Relaxed structures: Fm-3m MgO(100) on I-4 Hg2GeSe4(001)

8 cells of MgO(100) on 2 of Hg2GeSe4(001), with [011] along [010]; the film is strained by −3.2% and −3.2% in the plane and +2.1% along its normal. The learned potential PET-MAD placed the film on the substrate, for up to three pairs of terminations. DFT then relaxed up to 6 Å on each side of the interface, with the rest of the substrate held and the rest of the film rigid, and the same atoms of each slab alone.

The interface (8 Ge, 16 Hg, 72 Mg, 72 O and 32 Se atoms), relaxed in r2SCAN+rVV10:
200
Lattice="0 5.7278 0 -11.4556 0 0 0 0 53.76" pbc="T T F"
Hg -2.869 0 6.708
Se -10.265 1.366 6.833
Se -6.923 4.375 6.829
Se -4.727 1.613 6.958
Se -1.006 4.122 6.961
Hg -8.589 2.868 8.191
Ge -11.277 0.021 8.397
Ge -5.908 5.713 8.395
Hg -2.868 2.866 8.699
Se -1.426 1.017 9.915
Se -7.272 1.161 9.918
Se -9.914 4.573 9.916
Se -4.305 4.714 9.913
Hg -5.728 2.864 11.249
Hg 0 2.864 11.249
Se -9.679 1.368 12.588
Se -3.952 1.368 12.588
Se -7.504 4.359 12.588
Se -1.776 4.359 12.588
Hg -5.728 0 14.082
Hg 0 0 14.082
Ge -8.592 2.864 14.082
Ge -2.864 2.864 14.082
Se -7.096 1.776 15.576
Se -1.368 1.776 15.576
Se -10.087 3.952 15.576
Se -4.359 3.952 15.576
Hg -8.592 0 16.915
Hg -2.864 0 16.915
Se -10.368 1.496 18.254
Se -4.64 1.496 18.254
Se -6.815 4.232 18.254
Se -1.088 4.232 18.254
Ge -5.728 0 19.748
Ge 0 0 19.748
Hg -8.592 2.864 19.748
Hg -2.864 2.864 19.748
Se -7.223 1.088 21.241
Se -1.496 1.088 21.241
Se -9.96 4.64 21.241
Se -4.232 4.64 21.241
Hg -5.729 2.863 22.563
Hg 0.001 2.865 22.563
Se -9.692 1.33 23.888
Se -3.916 1.428 23.872
Se -1.814 4.296 23.872
Se -7.494 4.396 23.886
Hg -0.243 0.123 25.295
Ge -8.592 2.863 25.313
Hg -5.489 5.603 25.295
Ge -2.866 2.863 25.499
Se -6.98 1.847 26.794
Se -10.206 3.88 26.792
Se -1.458 1.692 26.943
Se -4.273 4.036 26.943
Hg -8.593 0 27.344
O -8.597 5.727 29.823
O -5.745 0 29.94
Mg -1.451 1.432 29.948
Mg -4.289 4.294 29.949
O -11.45 5.727 29.94
Mg -4.291 1.431 29.982
Mg -10.054 1.453 30.019
Mg -7.145 1.454 29.99
O -8.597 2.863 29.988
O -5.726 2.862 30.004
O -2.87 2.863 29.994
O -0.013 2.864 30.003
Mg -10.05 4.273 29.99
Mg -7.141 4.274 30.019
Mg -1.449 4.295 29.981
O -2.87 5.727 30.003
O -10.022 1.422 32.121
O -7.174 1.421 32.119
O -4.306 1.429 32.14
O -1.434 1.429 32.14
Mg -8.598 2.863 32.128
Mg -5.723 2.863 32.125
Mg -2.87 2.863 32.114
Mg -0.016 2.863 32.125
O -10.021 4.305 32.119
O -7.174 4.305 32.121
O -4.306 4.297 32.14
O -1.434 4.298 32.14
Mg -5.724 5.727 32.124
Mg -2.87 5.727 32.115
Mg -0.016 5.727 32.124
Mg -8.598 5.727 32.175
Mg -10.034 1.432 34.281
Mg -7.161 1.432 34.28
Mg -4.298 1.431 34.272
Mg -1.441 1.431 34.27
O -8.598 2.863 34.269
O -5.738 2.863 34.273
O -2.87 2.863 34.278
O -0.002 2.863 34.273
Mg -10.034 4.294 34.28
Mg -7.161 4.294 34.282
Mg -4.299 4.296 34.27
Mg -1.441 4.296 34.272
O -8.598 5.727 34.277
O -5.738 5.727 34.276
O -2.87 5.727 34.281
O -0.002 5.727 34.276
O -10.03 1.431 36.42
O -7.166 1.431 36.42
O -4.302 1.431 36.42
O -1.438 1.431 36.42
Mg -8.598 2.863 36.42
Mg -5.734 2.863 36.42
Mg -2.87 2.863 36.42
Mg -0.006 2.863 36.42
O -10.03 4.295 36.42
O -7.166 4.295 36.42
O -4.302 4.295 36.42
O -1.438 4.295 36.42
Mg -8.598 5.727 36.42
Mg -5.734 5.727 36.42
Mg -2.87 5.727 36.42
Mg -0.006 5.727 36.42
Mg -10.03 1.431 38.557
Mg -7.166 1.431 38.557
Mg -4.302 1.431 38.557
Mg -1.438 1.431 38.557
O -8.598 2.863 38.557
O -5.734 2.863 38.557
O -2.87 2.863 38.557
O -0.006 2.863 38.557
Mg -10.03 4.295 38.557
Mg -7.166 4.295 38.557
Mg -4.302 4.295 38.557
Mg -1.438 4.295 38.557
O -8.598 5.727 38.557
O -5.734 5.727 38.557
O -2.87 5.727 38.557
O -0.006 5.727 38.557
O -10.03 1.431 40.693
O -7.166 1.431 40.693
O -4.302 1.431 40.693
O -1.438 1.431 40.693
Mg -8.598 2.863 40.693
Mg -5.734 2.863 40.693
Mg -2.87 2.863 40.693
Mg -0.006 2.863 40.693
O -10.03 4.295 40.693
O -7.166 4.295 40.693
O -4.302 4.295 40.693
O -1.438 4.295 40.693
Mg -8.598 5.727 40.693
Mg -5.734 5.727 40.693
Mg -2.87 5.727 40.693
Mg -0.006 5.727 40.693
Mg -10.031 1.431 42.833
Mg -7.167 1.431 42.833
Mg -4.303 1.431 42.833
Mg -1.439 1.431 42.833
O -8.599 2.863 42.812
O -5.735 2.863 42.812
O -2.871 2.863 42.812
O -0.007 2.863 42.812
Mg -10.031 4.295 42.833
Mg -7.167 4.295 42.833
Mg -4.303 4.295 42.833
Mg -1.439 4.295 42.833
O -8.599 5.727 42.812
O -5.735 5.727 42.812
O -2.871 5.727 42.812
O -0.007 5.727 42.812
O -10.032 1.431 44.944
O -7.168 1.431 44.944
O -4.305 1.431 44.944
O -1.441 1.431 44.944
O -10.032 4.295 44.944
O -7.168 4.295 44.944
O -4.305 4.295 44.944
O -1.441 4.295 44.944
Mg -8.6 2.863 44.964
Mg -5.736 2.863 44.964
Mg -2.873 2.863 44.964
Mg -0.009 2.863 44.964
Mg -8.6 5.726 44.964
Mg -5.736 5.726 44.964
Mg -2.873 5.726 44.964
Mg -0.009 5.726 44.964
Mg -10.032 1.431 47.094
Mg -7.169 1.431 47.094
Mg -4.305 1.431 47.094
Mg -1.441 1.431 47.094
O -8.6 2.863 47.102
O -5.736 2.863 47.102
O -2.872 2.863 47.102
O -0.009 2.863 47.102
Mg -10.032 4.295 47.094
Mg -7.169 4.295 47.094
Mg -4.305 4.295 47.094
Mg -1.441 4.295 47.094
O -8.6 5.727 47.102
O -5.736 5.727 47.102
O -2.872 5.727 47.102
O -0.009 5.727 47.102

The strained slab of Fm-3m MgO(100) alone (72 Mg and 72 O atoms), relaxed in r2SCAN+rVV10:
144
Lattice="0 5.7278 0 -11.4556 0 0 0 0 30.24" pbc="T T F"
O -8.597 2.863 6.53
O -5.733 2.863 6.53
O -2.869 2.863 6.53
O -0.005 2.863 6.53
O -8.597 5.727 6.53
O -5.733 5.727 6.53
O -2.869 5.727 6.53
O -0.005 5.727 6.53
Mg -10.029 1.431 6.567
Mg -7.165 1.431 6.567
Mg -4.301 1.431 6.567
Mg -1.437 1.431 6.567
Mg -10.029 4.295 6.567
Mg -7.165 4.295 6.567
Mg -4.301 4.295 6.567
Mg -1.437 4.295 6.567
O -10.029 1.431 8.699
O -7.165 1.431 8.699
O -4.301 1.431 8.699
O -1.437 1.431 8.699
Mg -8.597 2.863 8.693
Mg -5.733 2.863 8.693
Mg -2.869 2.863 8.693
Mg -0.005 2.863 8.693
O -10.029 4.295 8.699
O -7.165 4.295 8.699
O -4.301 4.295 8.699
O -1.437 4.295 8.699
Mg -8.597 5.727 8.693
Mg -5.733 5.727 8.693
Mg -2.869 5.727 8.693
Mg -0.005 5.727 8.693
Mg -10.029 1.431 10.841
Mg -7.165 1.431 10.841
Mg -4.301 1.431 10.841
Mg -1.437 1.431 10.841
O -8.597 2.863 10.841
O -5.733 2.863 10.841
O -2.869 2.863 10.841
O -0.005 2.863 10.841
Mg -10.029 4.295 10.841
Mg -7.165 4.295 10.841
Mg -4.301 4.295 10.841
Mg -1.437 4.295 10.841
O -8.597 5.727 10.841
O -5.733 5.727 10.841
O -2.869 5.727 10.841
O -0.005 5.727 10.841
O -10.028 1.431 12.984
O -7.165 1.431 12.984
O -4.301 1.431 12.984
O -1.437 1.431 12.984
Mg -8.596 2.863 12.984
Mg -5.733 2.863 12.984
Mg -2.869 2.863 12.984
Mg -0.005 2.863 12.984
O -10.028 4.295 12.984
O -7.165 4.295 12.984
O -4.301 4.295 12.984
O -1.437 4.295 12.984
Mg -8.596 5.727 12.984
Mg -5.733 5.727 12.984
Mg -2.869 5.727 12.984
Mg -0.005 5.727 12.984
Mg -10.028 1.431 15.121
Mg -7.165 1.431 15.121
Mg -4.301 1.431 15.121
Mg -1.437 1.431 15.121
O -8.596 2.863 15.121
O -5.733 2.863 15.121
O -2.869 2.863 15.121
O -0.005 2.863 15.121
Mg -10.028 4.295 15.121
Mg -7.165 4.295 15.121
Mg -4.301 4.295 15.121
Mg -1.437 4.295 15.121
O -8.596 5.727 15.121
O -5.733 5.727 15.121
O -2.869 5.727 15.121
O -0.005 5.727 15.121
O -10.028 1.431 17.257
O -7.165 1.431 17.257
O -4.301 1.431 17.257
O -1.437 1.431 17.257
Mg -8.596 2.863 17.257
Mg -5.733 2.863 17.257
Mg -2.869 2.863 17.257
Mg -0.005 2.863 17.257
O -10.028 4.295 17.257
O -7.165 4.295 17.257
O -4.301 4.295 17.257
O -1.437 4.295 17.257
Mg -8.596 5.727 17.257
Mg -5.733 5.727 17.257
Mg -2.869 5.727 17.257
Mg -0.005 5.727 17.257
Mg -10.03 1.431 19.396
Mg -7.166 1.431 19.396
Mg -4.302 1.431 19.396
Mg -1.438 1.431 19.396
O -8.598 2.863 19.376
O -5.734 2.863 19.376
O -2.87 2.863 19.376
O -0.006 2.863 19.376
Mg -10.03 4.295 19.396
Mg -7.166 4.295 19.396
Mg -4.302 4.295 19.396
Mg -1.438 4.295 19.396
O -8.598 5.727 19.376
O -5.734 5.727 19.376
O -2.87 5.727 19.376
O -0.006 5.727 19.376
O -10.031 1.431 21.508
O -7.167 1.431 21.508
O -4.303 1.431 21.508
O -1.44 1.431 21.508
Mg -8.599 2.863 21.528
Mg -5.735 2.863 21.528
Mg -2.871 2.863 21.528
Mg -0.007 2.863 21.528
O -10.031 4.295 21.508
O -7.167 4.295 21.508
O -4.303 4.295 21.508
O -1.44 4.295 21.508
Mg -8.599 5.726 21.528
Mg -5.735 5.726 21.528
Mg -2.871 5.726 21.528
Mg -0.007 5.726 21.528
Mg -10.031 1.431 23.657
Mg -7.167 1.431 23.657
Mg -4.303 1.431 23.657
Mg -1.44 1.431 23.657
O -8.599 2.863 23.666
O -5.735 2.863 23.666
O -2.871 2.863 23.666
O -0.007 2.863 23.666
Mg -10.031 4.295 23.657
Mg -7.167 4.295 23.657
Mg -4.303 4.295 23.657
Mg -1.44 4.295 23.657
O -8.599 5.727 23.666
O -5.735 5.727 23.666
O -2.871 5.727 23.666
O -0.007 5.727 23.666
